Relaxed structures: Im-3m Ta(100) on I-42d AgGaS2(110)

8 cells of Ta(100) on 2 of AgGaS2(110), with [010] along [1-11]; the film is strained by −0.3% and −3.4% in the plane and +2.7% along its normal. The learned potential PET-MAD placed the film on the substrate, for up to three pairs of terminations. DFT then relaxed up to 6 Å on each side of the interface, with the rest of the substrate held and the rest of the film rigid, and the same atoms of each slab alone.

The strained slab of Im-3m Ta(100) alone (Ta56), relaxed in r2SCAN+rVV10:
56
Lattice="6.56 0 0 -3.0938 12.75 0 0 0 23.04" pbc="T T F"
Ta 1.496 1.762 6.616
Ta 4.776 1.762 6.616
Ta 1.542 4.949 6.616
Ta 4.822 4.949 6.616
Ta -1.691 8.137 6.616
Ta 1.589 8.137 6.616
Ta -1.645 11.324 6.616
Ta 1.635 11.324 6.616
Ta 3.113 0.168 8.13
Ta 6.393 0.168 8.13
Ta -0.12 3.355 8.13
Ta 3.16 3.355 8.13
Ta -0.073 6.543 8.13
Ta 3.207 6.543 8.13
Ta -0.027 9.73 8.13
Ta 3.253 9.73 8.13
Ta 1.497 1.761 9.795
Ta 4.777 1.761 9.795
Ta 1.544 4.949 9.795
Ta 4.824 4.949 9.795
Ta -1.69 8.136 9.795
Ta 1.59 8.136 9.795
Ta -1.643 11.324 9.795
Ta 1.637 11.324 9.795
Ta 3.114 0.168 11.517
Ta 6.394 0.168 11.517
Ta -0.119 3.355 11.517
Ta 3.161 3.355 11.517
Ta -0.073 6.543 11.517
Ta 3.207 6.543 11.517
Ta -0.026 9.73 11.517
Ta 3.254 9.73 11.517
Ta 1.495 1.76 13.23
Ta 4.775 1.76 13.23
Ta 1.542 4.947 13.23
Ta 4.822 4.947 13.23
Ta -1.692 8.135 13.23
Ta 1.588 8.135 13.23
Ta -1.645 11.322 13.23
Ta 1.635 11.322 13.23
Ta 3.11 0.165 14.925
Ta 6.39 0.165 14.925
Ta -0.123 3.352 14.925
Ta 3.157 3.352 14.925
Ta -0.077 6.54 14.925
Ta 3.203 6.54 14.925
Ta -0.03 9.727 14.925
Ta 3.25 9.727 14.925
Ta 1.491 1.761 16.425
Ta 4.771 1.761 16.425
Ta 1.538 4.949 16.425
Ta 4.818 4.949 16.425
Ta -1.695 8.136 16.425
Ta 1.585 8.136 16.425
Ta -1.649 11.324 16.425
Ta 1.631 11.324 16.425
